Relaxed structures: InAs0.75P0.25/InAs0.375P0.625 on InAs0.625P0.375(001)

Each layer is strained to the substrate's lattice, and an alloy is one quasirandom cell.

Bulk InAs0.75P0.25, strained in its (001) plane (12 As, 16 In and 4 P atoms), relaxed in r2SCAN+rVV10:
32
Lattice="8.5008 0 0 0 8.5008 0 0 0 12.1276" pbc="T T T"
In 4.258 0 0.747
In 4.298 4.251 0.785
In 8.451 4.257 0.794
In 8.493 8.495 0.756
As 2.131 4.26 2.284
P 6.368 4.261 2.287
As 2.132 8.491 2.288
As 6.37 8.492 2.291
In 2.128 2.127 3.813
In 6.373 2.169 3.756
In 6.335 6.333 3.794
In 2.171 6.373 3.851
As 4.272 2.131 5.322
As 8.479 2.131 5.318
P 4.275 6.368 5.319
As 8.481 6.369 5.314
In 4.296 4.292 6.82
In 4.302 8.458 6.81
In 8.45 8.498 6.847
In 8.456 4.253 6.857
As 2.134 4.256 8.321
P 6.366 4.257 8.328
As 2.134 8.495 8.321
P 6.366 8.494 8.327
In 6.368 2.125 9.769
In 6.375 6.376 9.778
In 2.13 2.131 9.854
In 2.125 6.37 9.864
As 4.275 2.135 11.357
As 8.474 2.135 11.357
As 4.276 6.366 11.357
As 8.475 6.366 11.357

A superlattice of the two layers (29 As, 48 In and 19 P atoms), relaxed in r2SCAN:
96
Lattice="8.5008 0 0 0 8.5008 0 0 0 35.8923" pbc="T T T"
In 4.301 4.255 0.813
In 8.451 4.295 0.804
In 4.26 8.497 0.772
In 8.492 8.454 0.764
As 2.127 4.268 2.296
P 6.375 4.269 2.302
As 2.127 8.482 2.299
As 6.375 8.485 2.304
In 2.121 2.126 3.811
In 6.381 2.169 3.756
In 6.335 6.335 3.811
In 2.173 6.373 3.866
As 4.272 2.13 5.313
As 8.479 2.131 5.323
P 4.275 6.369 5.329
As 8.483 6.37 5.323
In 4.296 4.287 6.816
In 4.302 8.462 6.807
In 8.451 8.499 6.848
In 8.456 4.252 6.857
As 2.136 4.255 8.314
P 6.366 4.256 8.322
As 2.136 8.496 8.315
P 6.366 8.495 8.321
In 2.131 2.131 9.843
In 6.369 2.125 9.759
In 6.375 6.376 9.767
In 2.125 6.369 9.851
As 4.276 2.135 11.34
As 8.476 2.135 11.341
As 4.275 6.366 11.34
As 8.475 6.367 11.342
In 4.258 0.001 12.851
In 4.298 4.25 12.888
In 8.452 4.256 12.901
In 8.493 8.497 12.865
As 2.132 4.258 14.385
P 6.367 4.259 14.386
As 2.133 8.493 14.391
As 6.367 8.495 14.393
In 2.136 2.128 15.915
In 6.363 2.171 15.855
In 6.332 6.333 15.884
In 2.174 6.372 15.945
As 4.274 2.133 17.433
As 8.476 2.133 17.402
P 4.277 6.367 17.407
As 8.48 6.368 17.395
In 4.296 4.304 18.921
In 8.454 4.254 18.936
In 4.306 8.446 18.904
In 8.444 8.498 18.919
As 2.127 4.268 20.405
P 6.374 4.268 20.417
As 2.127 8.483 20.384
P 6.374 8.483 20.413
In 6.368 2.124 21.832
In 2.134 2.12 21.898
In 2.084 6.38 21.949
In 6.414 6.376 21.883
As 4.268 2.124 23.407
As 8.484 2.124 23.39
As 4.265 6.377 23.404
P 8.484 6.377 23.392
In 4.254 4.253 24.934
In 8.496 4.297 24.876
In 4.254 8.498 24.936
In 8.495 8.455 24.879
P 2.107 4.264 26.342
P 6.392 4.264 26.34
P 2.107 8.487 26.342
P 6.392 8.487 26.34
In 6.421 2.124 27.743
In 2.076 2.125 27.762
In 2.121 6.376 27.805
In 6.379 6.377 27.786
As 4.26 2.124 29.236
P 8.488 2.123 29.235
P 4.262 6.378 29.228
P 8.489 6.378 29.231
In 4.296 4.3 30.712
In 8.458 4.253 30.661
In 4.292 8.451 30.72
In 8.462 8.498 30.669
As 2.108 4.268 32.166
P 6.396 4.266 32.17
As 2.108 8.483 32.188
P 6.395 8.485 32.174
In 6.386 2.126 33.588
In 6.433 6.374 33.639
In 2.12 2.136 33.679
In 2.065 6.364 33.732
As 4.275 6.364 35.15
As 4.279 2.137 35.157
As 8.476 2.136 35.184
P 8.472 6.364 35.186
